Relaxed crystal structures

Na4SrSb2 (R-3m), relaxed in r2SCAN+rVV10:
{"group": "R-3m", "cell": {"a": 5.234, "c": 26.07}, "sites": [["Sr", "3a", 0, 0, 0], ["Na", "6c", 0, 0, 0.1372], ["Na", "6c", 0, 0, 0.4065], ["Sb", "6c", 0, 0, 0.2588]]}
